Relaxed structures from a DFT study of these cases:
- bis(ethylbenzene)molybdenum adsorbed on a full inhibitor layer of 3-hexyne (bound by hexyne → C6H9* + ½ H2; 3.3 per nm²) on bare Mo(110)
- the reaction Mo(PhEt)2 → C16H19Mo* + H* (by C-H scission; Mo(PhEt)2 = bis(ethylbenzene)molybdenum) at a full inhibitor layer of 3-hexyne (bound by hexyne → C6H9* + ½ H2; 3.3 per nm²) on bare Mo(110)
- the reaction Mo(PhEt)2 → Mo(PhEt)* + PhEt* (Mo(PhEt)2 = bis(ethylbenzene)molybdenum) at a full inhibitor layer of 3-hexyne (bound by hexyne → C6H9* + ½ H2; 3.3 per nm²) on bare Mo(110)
- bis(ethylbenzene)molybdenum adsorbed on a full inhibitor layer of 3-hexyne (bound by hexyne → C6H9* + ½ H2; 3.3 per nm²), less one molecule per cell, on bare Mo(110)
- the reaction Mo(PhEt)2 → C16H19Mo* + H* (by C-H scission; Mo(PhEt)2 = bis(ethylbenzene)molybdenum) at a full inhibitor layer of 3-hexyne (bound by hexyne → C6H9* + ½ H2; 3.3 per nm²), less one molecule per cell, on bare Mo(110)

They can include metastable forms and reference structures, such as a clean host or a free molecule. Learned potentials proposed many of the starting structures, and made any amorphous part.

A slab (C46H65Mo89), relaxed in r2SCAN+rVV10 with the first 44 atoms held:
200
Lattice="12.9631 0 0 -6.1003 11.8623 0 0 0 32.5" pbc="T T F"
Mo 6.482 0 6
Mo 9.15 0.539 6
Mo 11.819 1.078 6
Mo 1.525 1.618 6
Mo 4.194 2.157 6
Mo 6.863 2.696 6
Mo 9.532 3.235 6
Mo -0.762 3.774 6
Mo 1.906 4.314 6
Mo 4.575 4.853 6
Mo 7.244 5.392 6
Mo -3.05 5.931 6
Mo -0.381 6.47 6
Mo 2.288 7.01 6
Mo 4.957 7.549 6
Mo 7.625 8.088 6
Mo -2.669 8.627 6
Mo 0 9.166 6
Mo 2.669 9.706 6
Mo 5.338 10.245 6
Mo -4.957 10.784 6
Mo -2.288 11.323 6
Mo 0 0 8.223
Mo 2.669 0.539 8.223
Mo 5.338 1.078 8.223
Mo 8.007 1.618 8.223
Mo 10.676 2.157 8.223
Mo 0.381 2.696 8.223
Mo 3.05 3.235 8.223
Mo 5.719 3.774 8.223
Mo 8.388 4.314 8.223
Mo -1.906 4.853 8.223
Mo 0.763 5.392 8.223
Mo 3.431 5.931 8.223
Mo 6.1 6.47 8.223
Mo 8.769 7.01 8.223
Mo -1.525 7.549 8.223
Mo 1.144 8.088 8.223
Mo 3.813 8.627 8.223
Mo 6.482 9.166 8.223
Mo -3.813 9.706 8.223
Mo -1.144 10.245 8.223
Mo 1.525 10.784 8.223
Mo 4.194 11.323 8.223
Mo 11.82 1.061 10.411
Mo 6.866 2.701 10.414
Mo 1.898 4.332 10.425
Mo -0.387 6.46 10.449
Mo 7.628 8.063 10.433
Mo -2.704 8.644 10.4
Mo 0.039 9.187 10.433
Mo 6.492 0.01 10.464
Mo 9.142 0.513 10.453
Mo 1.516 1.621 10.486
Mo 4.186 2.166 10.453
Mo 9.531 3.228 10.468
Mo -0.746 3.763 10.466
Mo 4.564 4.856 10.473
Mo 7.237 5.407 10.469
Mo 9.912 5.925 10.478
Mo 2.269 7.009 10.466
Mo 4.95 7.547 10.485
Mo 2.683 9.703 10.47
Mo 5.354 10.249 10.488
Mo -4.96 10.788 10.494
Mo -2.285 11.357 10.451
Mo -1.532 7.688 12.493
Mo -3.853 9.677 12.535
Mo -1.228 10.183 12.546
Mo 10.714 2.145 12.607
Mo 0.38 2.692 12.587
Mo 5.736 3.754 12.612
Mo 8.396 4.25 12.636
Mo 1.223 8.125 12.645
Mo 6.496 9.106 12.634
Mo 4.224 11.29 12.64
Mo 0.083 0.015 12.741
Mo 2.788 0.503 12.725
Mo 5.401 1.148 12.652
Mo 8.047 1.59 12.656
Mo 3.036 3.203 12.665
Mo 0.654 5.485 12.701
Mo 3.466 5.921 12.653
Mo 6.129 6.436 12.654
Mo 8.82 6.966 12.679
Mo 3.793 8.639 12.662
Mo -1.961 4.808 12.779
Mo 1.413 10.783 12.821
C -0.936 6.325 14.045
C 9.089 2.698 14.13
C -2.365 6.517 14.106
C -0.275 11.444 14.142
C 4.073 4.357 14.156
C 5.117 5.313 14.223
C 4.876 9.677 14.216
C 5.735 10.802 14.161
C -1.683 11.678 14.152
C 10.129 3.624 14.331
C 0.385 6.627 14.6
H 0.591 7.743 14.563
C 8.312 1.77 14.902
C 3.507 3.248 14.883
H 8.695 7.18 14.901
C 0.721 10.831 14.98
C 6.729 11.384 15.004
H 2.564 0.235 15.159
H 4.269 2.558 15.237
H 8.9 0.964 15.347
H 6.686 3.114 15.299
H 1.488 3.856 15.283
C -3.289 6.772 15.273
H 12.617 0.516 15.385
H 6.203 6.757 15.378
H 3.606 8.396 15.38
H 1.472 11.517 15.362
C -2.561 11.622 15.386
H -0.516 2.668 15.531
C 5.746 5.767 15.535
H 7.946 9.651 15.468
H -0.425 9.107 15.579
C 4.416 9.123 15.555
H -2.81 10.574 15.561
H 9.388 5.83 15.746
C 7.188 2.268 15.775
C 2.294 3.308 15.771
C 10.606 3.763 15.778
H 6.589 5.104 15.76
H -2.496 8.695 15.832
H 6.435 1.495 15.945
H -1.841 4.711 15.929
H 11.081 1.66 16.002
H 1.928 2.298 15.978
C 0.786 6.208 16
H 5.235 8.548 16.001
C 0.376 9.742 15.959
C 7.458 10.49 15.978
H 1.871 6.139 16.103
H 3.108 10.748 16.097
C 11.551 2.634 16.158
H 1.244 9.111 16.168
H 0.363 5.235 16.25
C -2.76 7.751 16.308
H 9.735 3.746 16.448
H 3.935 6.444 16.522
C 3.936 10.188 16.53
H -4.751 11.033 16.547
C 4.072 0.346 16.691
H 4.138 1.43 16.669
H 2.493 3.798 16.736
C 4.802 5.814 16.728
H 0.422 6.928 16.744
H 6.762 10.06 16.71
H 7.549 2.591 16.763
H -1.86 7.352 16.781
H 4.73 10.901 16.763
H 0.041 10.146 16.923
H -1.039 11.816 16.919
H 4.438 4.814 16.965
H -3.505 7.948 17.083
H -1.103 2.709 17.205
H 3.403 0.074 17.513
H 9.53 1.486 17.485
H 3.593 9.745 17.469
H 5.31 6.212 17.611
H 7.382 0.264 17.772
H 5.064 2.818 18.216
H 7.043 4.176 18.288
C 9.287 1.049 18.444
C 8.064 0.353 18.611
H 1.028 9.168 18.84
H 2.834 3.457 19.154
C 4.899 2.795 19.297
C 7.186 3.904 19.328
H -0.392 11.218 19.284
H 11.115 1.711 19.41
H 3.991 4.766 19.416
C 10.184 1.171 19.532
H 9.15 4.824 19.467
H 4.629 1.765 19.553
C 3.752 3.734 19.676
C 0.584 9.363 19.818
H -0.349 8.801 19.885
C 1.609 11.652 19.862
C 6.178 3.16 19.994
C 8.378 4.279 20
C 0.34 10.862 20.014
Mo 8.163 2.018 20.174
H 1.269 8.98 20.576
H 3.559 3.696 20.75
C 9.846 0.612 20.787
C 2.513 11.793 20.95
H -0.085 11.042 21.006
C 6.385 2.796 21.351
C 8.565 3.925 21.358
H 10.521 0.717 21.628
H 5.633 2.204 21.864
H 9.48 4.197 21.87
H 2.252 11.375 21.916
C 7.569 3.179 22.033
H 7.719 2.885 23.065

A slab (C46H65Mo89), relaxed in r2SCAN+rVV10 with the first 44 atoms held:
200
Lattice="12.9631 0 0 -6.1003 11.8623 0 0 0 32.5" pbc="T T F"
Mo 6.482 0 6
Mo 9.15 0.539 6
Mo 11.819 1.078 6
Mo 1.525 1.618 6
Mo 4.194 2.157 6
Mo 6.863 2.696 6
Mo 9.532 3.235 6
Mo -0.762 3.774 6
Mo 1.906 4.314 6
Mo 4.575 4.853 6
Mo 7.244 5.392 6
Mo -3.05 5.931 6
Mo -0.381 6.47 6
Mo 2.288 7.01 6
Mo 4.957 7.549 6
Mo 7.625 8.088 6
Mo -2.669 8.627 6
Mo 0 9.166 6
Mo 2.669 9.706 6
Mo 5.338 10.245 6
Mo -4.957 10.784 6
Mo -2.288 11.323 6
Mo 0 0 8.223
Mo 2.669 0.539 8.223
Mo 5.338 1.078 8.223
Mo 8.007 1.618 8.223
Mo 10.676 2.157 8.223
Mo 0.381 2.696 8.223
Mo 3.05 3.235 8.223
Mo 5.719 3.774 8.223
Mo 8.388 4.314 8.223
Mo -1.906 4.853 8.223
Mo 0.763 5.392 8.223
Mo 3.431 5.931 8.223
Mo 6.1 6.47 8.223
Mo 8.769 7.01 8.223
Mo -1.525 7.549 8.223
Mo 1.144 8.088 8.223
Mo 3.813 8.627 8.223
Mo 6.482 9.166 8.223
Mo -3.813 9.706 8.223
Mo -1.144 10.245 8.223
Mo 1.525 10.784 8.223
Mo 4.194 11.323 8.223
Mo 11.822 1.061 10.409
Mo 6.865 2.703 10.414
Mo 1.898 4.333 10.424
Mo -0.388 6.46 10.449
Mo 7.626 8.061 10.436
Mo -2.705 8.643 10.401
Mo 0.039 9.187 10.433
Mo 6.492 0.01 10.464
Mo 9.143 0.514 10.451
Mo 1.517 1.621 10.483
Mo 4.188 2.166 10.453
Mo 9.532 3.229 10.467
Mo -0.746 3.764 10.466
Mo 4.564 4.857 10.476
Mo 7.236 5.406 10.472
Mo 9.911 5.925 10.478
Mo 2.269 7.01 10.466
Mo 4.949 7.547 10.487
Mo 2.683 9.704 10.469
Mo 5.353 10.249 10.488
Mo -4.959 10.786 10.493
Mo -2.285 11.357 10.451
Mo -1.532 7.689 12.493
Mo -3.853 9.678 12.535
Mo -1.228 10.183 12.548
Mo 8.05 1.586 12.648
Mo 10.719 2.146 12.603
Mo 0.382 2.693 12.587
Mo 5.735 3.755 12.619
Mo 8.396 4.249 12.638
Mo 1.224 8.125 12.645
Mo 6.494 9.104 12.637
Mo 4.225 11.291 12.635
Mo 0.086 0.017 12.737
Mo 2.79 0.502 12.724
Mo 5.403 1.148 12.651
Mo 3.035 3.2 12.66
Mo 0.653 5.485 12.7
Mo 3.463 5.922 12.654
Mo 6.125 6.433 12.663
Mo 8.818 6.966 12.682
Mo 3.793 8.641 12.664
Mo -1.961 4.809 12.779
Mo 1.414 10.782 12.82
C -0.937 6.326 14.043
C 9.097 2.691 14.121
C -2.366 6.516 14.105
C -0.271 11.441 14.143
C 4.059 4.353 14.154
C 5.099 5.314 14.232
C 4.87 9.692 14.217
C 5.743 10.805 14.154
C -1.677 11.684 14.156
C 10.132 3.622 14.33
C 0.382 6.621 14.604
H 0.595 7.736 14.569
C 8.328 1.754 14.889
C 3.495 3.241 14.879
H 8.69 7.175 14.898
C 0.727 10.828 14.979
C 6.733 11.394 14.998
H 2.577 0.259 15.169
H 4.259 2.553 15.232
H 8.923 0.955 15.336
H 6.705 3.097 15.294
H 1.474 3.846 15.282
C -3.291 6.774 15.271
H 12.607 0.52 15.388
H 6.221 6.714 15.412
H 3.571 8.456 15.392
H 1.48 11.514 15.355
C -2.551 11.639 15.393
H 7.971 9.673 15.454
H -0.537 2.639 15.558
C 5.691 5.761 15.563
H -0.418 9.106 15.596
C 4.401 9.16 15.561
H -2.807 10.594 15.573
C 7.21 2.25 15.767
C 2.275 3.281 15.759
C 10.599 3.76 15.779
H 6.472 5.046 15.849
H 9.391 5.835 15.751
H -2.499 8.703 15.811
H 6.459 1.477 15.946
H 1.904 2.267 15.935
H -1.839 4.703 15.931
H 11.042 1.652 16.026
C 0.775 6.192 16.003
H 5.206 8.565 16.006
C 0.389 9.74 15.964
C 7.468 10.5 15.969
H 1.858 6.111 16.111
H 3.134 10.818 16.104
C 11.525 2.621 16.177
H 0.34 5.223 16.247
H 1.258 9.107 16.165
C -2.765 7.764 16.298
H 9.722 3.756 16.441
H 3.892 6.598 16.434
C 3.951 10.24 16.536
H -4.753 11.048 16.548
C 4.093 0.356 16.697
H 4.181 1.44 16.68
H 7.584 2.569 16.748
H 2.464 3.74 16.742
C 4.687 5.902 16.7
H 0.416 6.913 16.749
H 6.774 10.052 16.692
H -1.867 7.369 16.779
H 4.762 10.934 16.765
H 4.226 4.94 16.925
H 0.067 10.146 16.933
H -1.025 11.807 16.924
H -3.513 7.97 17.068
H -1.137 2.7 17.227
H 3.418 0.092 17.517
H 3.6 9.804 17.475
H 5.173 6.266 17.608
H 9.559 1.467 17.653
H 7.43 0.188 17.796
H 5.702 3.317 17.915
H 7.837 4.612 17.914
C 9.175 1.172 18.621
C 7.965 0.445 18.706
C 6.186 3.56 18.855
C 7.398 4.292 18.853
H 0.935 9.353 19.056
H 4.235 1.76 19.177
H 3.172 4.044 19.158
H -0.585 11.365 19.212
H 10.787 2.102 19.741
C 9.87 1.528 19.802
C 7.425 0.064 19.963
Mo 7.745 2.333 19.97
H 2.152 2.862 19.985
C 3.106 3.39 20.03
H -0.518 9 19.998
C 0.396 9.596 19.974
C 0.08 11.092 20.037
C 4.279 2.407 20.056
C 5.6 3.119 20.071
C 8.049 4.586 20.076
H 8.988 5.126 20.075
H 1.023 9.296 20.817
H 4.205 1.758 20.934
H 3.107 4.023 20.919
H -0.456 11.321 20.963
C 8.137 0.421 21.14
C 9.351 1.147 21.064
C 6.256 3.433 21.292
C 7.474 4.157 21.299
H 9.874 1.423 21.972
H 7.732 0.147 22.108
H 5.825 3.095 22.228
H 7.97 4.374 22.237

A slab (C30H45Mo88), relaxed in r2SCAN+rVV10 with the first 44 atoms held:
163
Lattice="12.9631 0 0 -6.1003 11.8623 0 0 0 25" pbc="T T F"
Mo 6.482 0 6
Mo 9.15 0.539 6
Mo 11.819 1.078 6
Mo 1.525 1.618 6
Mo 4.194 2.157 6
Mo 6.863 2.696 6
Mo 9.532 3.235 6
Mo -0.762 3.774 6
Mo 1.906 4.314 6
Mo 4.575 4.853 6
Mo 7.244 5.392 6
Mo -3.05 5.931 6
Mo -0.381 6.47 6
Mo 2.288 7.01 6
Mo 4.957 7.549 6
Mo 7.625 8.088 6
Mo -2.669 8.627 6
Mo 0 9.166 6
Mo 2.669 9.706 6
Mo 5.338 10.245 6
Mo -4.957 10.784 6
Mo -2.288 11.323 6
Mo 0 0 8.223
Mo 2.669 0.539 8.223
Mo 5.338 1.078 8.223
Mo 8.007 1.618 8.223
Mo 10.676 2.157 8.223
Mo 0.381 2.696 8.223
Mo 3.05 3.235 8.223
Mo 5.719 3.774 8.223
Mo 8.388 4.314 8.223
Mo -1.906 4.853 8.223
Mo 0.763 5.392 8.223
Mo 3.431 5.931 8.223
Mo 6.1 6.47 8.223
Mo 8.769 7.01 8.223
Mo -1.525 7.549 8.223
Mo 1.144 8.088 8.223
Mo 3.813 8.627 8.223
Mo 6.482 9.166 8.223
Mo -3.813 9.706 8.223
Mo -1.144 10.245 8.223
Mo 1.525 10.784 8.223
Mo 4.194 11.323 8.223
Mo 11.821 1.061 10.411
Mo 6.866 2.701 10.416
Mo 1.897 4.332 10.424
Mo -0.387 6.461 10.448
Mo 7.628 8.062 10.434
Mo -2.705 8.645 10.4
Mo 0.039 9.188 10.432
Mo 6.493 0.011 10.464
Mo 9.143 0.515 10.454
Mo 1.516 1.62 10.486
Mo 4.187 2.165 10.453
Mo 9.53 3.227 10.471
Mo -0.747 3.763 10.467
Mo 4.564 4.855 10.473
Mo 7.237 5.405 10.471
Mo 9.912 5.924 10.477
Mo 2.27 7.009 10.464
Mo 4.951 7.547 10.484
Mo 2.684 9.704 10.467
Mo 5.354 10.249 10.488
Mo -4.958 10.788 10.494
Mo -2.284 11.357 10.452
Mo -1.531 7.693 12.487
Mo -3.853 9.68 12.535
Mo -1.226 10.187 12.55
Mo 10.717 2.144 12.611
Mo 0.38 2.692 12.591
Mo 5.735 3.752 12.614
Mo 8.395 4.247 12.641
Mo 1.223 8.127 12.644
Mo 6.496 9.104 12.633
Mo 4.222 11.288 12.637
Mo 0.082 0.018 12.74
Mo 2.79 0.504 12.729
Mo 5.403 1.147 12.654
Mo 8.048 1.587 12.664
Mo 3.033 3.202 12.658
Mo 0.653 5.492 12.696
Mo 3.468 5.921 12.652
Mo 6.128 6.432 12.656
Mo 8.819 6.966 12.68
Mo 3.794 8.637 12.66
Mo -1.962 4.806 12.776
Mo 1.415 10.781 12.812
C -0.942 6.322 14.035
C 9.091 2.7 14.135
C -2.369 6.52 14.094
C 4.062 4.354 14.154
C 5.11 5.305 14.226
C 4.875 9.676 14.213
C 5.738 10.797 14.154
C -0.262 11.449 14.15
C -1.67 11.68 14.161
C 10.134 3.625 14.332
C 0.375 6.649 14.587
H 0.548 7.771 14.551
C 8.339 1.761 14.917
C 3.484 3.247 14.876
H 8.685 7.176 14.885
C 0.743 10.833 14.971
C 6.72 11.397 15
H 2.595 0.304 15.17
H 4.237 2.55 15.231
H 6.615 2.984 15.332
H 1.463 3.858 15.268
C -3.291 6.788 15.258
H 1.521 11.511 15.306
H 12.577 0.518 15.391
H 8.95 0.968 15.352
H 6.214 6.725 15.394
H 3.608 8.396 15.381
C -2.547 11.656 15.397
C 5.747 5.739 15.54
H 7.97 9.686 15.454
H -0.592 2.564 15.599
C 4.42 9.12 15.554
H -2.834 10.619 15.575
H -0.422 9.157 15.676
C 7.24 2.24 15.832
C 2.266 3.308 15.758
C 10.603 3.782 15.779
H 6.582 5.062 15.753
H 9.401 5.854 15.753
H -2.5 8.725 15.758
H -1.798 4.708 15.903
H 1.9 2.297 15.96
C 0.791 6.232 15.984
H 5.24 8.54 15.99
C 0.438 9.756 15.977
C 7.466 10.512 15.97
H 6.596 1.417 16.145
H 10.945 1.67 16.14
H 1.876 6.166 16.075
H 1.293 9.086 16.102
H 3.129 10.755 16.11
C 11.477 2.62 16.226
H 0.374 5.258 16.237
C -2.762 7.795 16.265
H 9.724 3.838 16.433
H 3.942 6.417 16.54
C 3.951 10.183 16.538
H -4.754 11.067 16.541
C 4.112 0.356 16.703
H 4.291 1.428 16.668
H 7.647 2.702 16.744
H 2.46 3.793 16.726
C 4.807 5.783 16.739
H 0.43 6.95 16.73
H -1.862 7.409 16.749
H 6.78 10.065 16.7
H 4.754 10.883 16.775
H 4.444 4.783 16.977
H -3.505 8.015 17.035
H 0.223 10.174 16.969
H -1.05 11.73 16.959
H -1.17 2.745 17.266
H 3.402 0.166 17.511
H 3.603 9.728 17.468
H 5.322 6.178 17.618

A slab (C46H65Mo89), relaxed in r2SCAN+rVV10 with the first 44 atoms held:
200
Lattice="12.9631 0 0 -6.1003 11.8623 0 0 0 32.5" pbc="T T F"
Mo 6.482 0 6
Mo 9.15 0.539 6
Mo 11.819 1.078 6
Mo 1.525 1.618 6
Mo 4.194 2.157 6
Mo 6.863 2.696 6
Mo 9.532 3.235 6
Mo -0.762 3.774 6
Mo 1.906 4.314 6
Mo 4.575 4.853 6
Mo 7.244 5.392 6
Mo -3.05 5.931 6
Mo -0.381 6.47 6
Mo 2.288 7.01 6
Mo 4.957 7.549 6
Mo 7.625 8.088 6
Mo -2.669 8.627 6
Mo 0 9.166 6
Mo 2.669 9.706 6
Mo 5.338 10.245 6
Mo -4.957 10.784 6
Mo -2.288 11.323 6
Mo 0 0 8.223
Mo 2.669 0.539 8.223
Mo 5.338 1.078 8.223
Mo 8.007 1.618 8.223
Mo 10.676 2.157 8.223
Mo 0.381 2.696 8.223
Mo 3.05 3.235 8.223
Mo 5.719 3.774 8.223
Mo 8.388 4.314 8.223
Mo -1.906 4.853 8.223
Mo 0.763 5.392 8.223
Mo 3.431 5.931 8.223
Mo 6.1 6.47 8.223
Mo 8.769 7.01 8.223
Mo -1.525 7.549 8.223
Mo 1.144 8.088 8.223
Mo 3.813 8.627 8.223
Mo 6.482 9.166 8.223
Mo -3.813 9.706 8.223
Mo -1.144 10.245 8.223
Mo 1.525 10.784 8.223
Mo 4.194 11.323 8.223
Mo 9.138 0.537 10.439
Mo 11.819 1.069 10.423
Mo 1.506 1.603 10.449
Mo 4.208 2.148 10.42
Mo 6.869 2.715 10.423
Mo 1.912 4.327 10.381
Mo -0.381 6.463 10.437
Mo 2.287 7.015 10.436
Mo -2.711 8.629 10.4
Mo 0.016 9.176 10.428
Mo 2.686 9.711 10.448
Mo -2.288 11.343 10.448
Mo 6.494 0.004 10.466
Mo 9.54 3.253 10.493
Mo -0.752 3.765 10.484
Mo 4.585 4.871 10.495
Mo 7.241 5.42 10.504
Mo -3.026 5.933 10.497
Mo 4.946 7.551 10.511
Mo 7.613 8.053 10.481
Mo 5.342 10.251 10.466
Mo -4.96 10.782 10.467
Mo 3.017 3.152 12.511
Mo -3.854 9.698 12.549
Mo -1.234 10.124 12.549
Mo 5.407 1.123 12.634
Mo 10.719 2.203 12.63
Mo 0.396 2.685 12.599
Mo 8.437 4.302 12.641
Mo 0.776 5.421 12.58
Mo -1.566 7.579 12.62
Mo 1.228 8.119 12.559
Mo 4.176 11.327 12.592
Mo 0.05 0.054 12.708
Mo 2.782 0.472 12.705
Mo 8.039 1.616 12.65
Mo 5.716 3.746 12.66
Mo 3.477 5.893 12.686
Mo 3.812 8.644 12.663
Mo 6.419 9.2 12.658
Mo -1.863 4.863 12.838
Mo 6.094 6.365 12.828
Mo 8.7 7.056 12.772
Mo 1.429 10.787 12.789
H 8.008 8.767 13.703
C 9.094 2.726 14.107
C 3.891 4.153 14.123
C -0.262 11.429 14.105
C -1.678 11.631 14.133
C -0.401 6.224 14.153
C 4.803 9.788 14.201
C 5.678 10.893 14.154
C 10.086 3.713 14.339
C 4.9 5.089 14.42
C 1.004 6.614 14.457
C -1.607 6.789 14.516
H 0.994 7.758 14.478
C 3.168 3.029 14.714
H 6.662 6.405 14.744
C 7.742 6.675 14.795
C 8.3 1.819 14.887
H 1.103 3.664 15.006
C 0.746 10.848 14.95
C 6.499 11.731 14.979
H 3.856 2.287 15.098
H 2.607 0.125 15.212
H 12.121 0.807 15.238
H 8.181 5.744 15.18
H 3.28 8.65 15.179
H 8.871 0.991 15.306
H 6.721 3.199 15.349
H 1.445 1.984 15.412
C -2.499 11.553 15.407
H 1.439 11.563 15.38
C 1.853 2.999 15.456
H 2.855 6.269 15.526
H -0.356 9.074 15.451
C 4.193 9.21 15.459
H -2.702 10.494 15.613
C 1.781 6.268 15.714
H 6.964 8.495 15.664
C 7.224 2.341 15.803
C 10.369 3.941 15.819
H 4.872 8.447 15.846
H -4.924 10.418 15.753
H -1.989 4.828 15.938
C 5.209 5.332 15.905
C -2.066 7.149 15.89
C 7.721 7.754 15.922
H -2.302 8.219 15.91
H 8.662 8.301 15.94
C 0.411 9.718 15.884
H 6.47 1.578 16.005
H -3.026 6.66 16.023
H -0.88 2.655 16.075
H 6.28 5.205 16.063
H 1.503 5.292 16.094
H 5.02 6.389 16.117
H 1.29 9.106 16.1
H 3.151 10.971 16.143
C -5.632 11.166 16.1
H 9.412 4.123 16.325
H 10.543 1.851 16.421
C 11.091 2.791 16.51
H 1.933 3.267 16.521
H 1.591 6.993 16.512
C 3.836 10.223 16.538
H 1.025 0.098 16.606
H 4.343 1.4 16.557
C 4.175 0.331 16.668
H 7.632 2.664 16.773
H 4.746 3.434 16.853
H -0.685 5.825 16.948
H 0.042 10.076 16.855
H 4.723 10.745 16.899
H 6.711 10.68 16.866
H -0.975 11.74 16.946
C 4.521 4.493 16.972
H 3.441 4.615 16.981
C -1.148 6.806 17.061
H -0.346 7.535 17.166
C 7.42 7.238 17.324
H 3.352 9.735 17.389
H 3.48 0.199 17.5
H 9.212 6.026 17.543
H 11.219 3.008 17.575
H 5.572 8.352 17.553
H 4.905 4.804 17.947
C 8.288 6.341 18.004
H -1.722 6.809 17.991
C 6.23 7.622 18.002
H -1.838 9.48 18.123
H -4.003 10.663 18.25
C -1.786 9.389 19.213
C -4.198 10.154 19.185
C 7.955 5.795 19.27
C 5.879 7.075 19.265
H 6.725 10.888 19.342
H -1.287 8.442 19.428
H 0.038 10.566 19.359
Mo 7.875 8.074 19.473
H -1.442 11.502 19.599
H 4.956 7.379 19.746
H 8.636 5.103 19.752
C -3.174 9.371 19.78
C 7.496 10.283 19.805
C -0.964 10.541 19.795
C 6.74 6.146 19.898
H 6.485 5.739 20.868
H -0.862 10.434 20.877
C -3.462 8.665 20.973
C 7.231 9.6 21.015
H -2.695 8.041 21.42
H 6.254 9.673 21.476
C 8.226 8.768 21.588
H 8.015 8.22 22.499
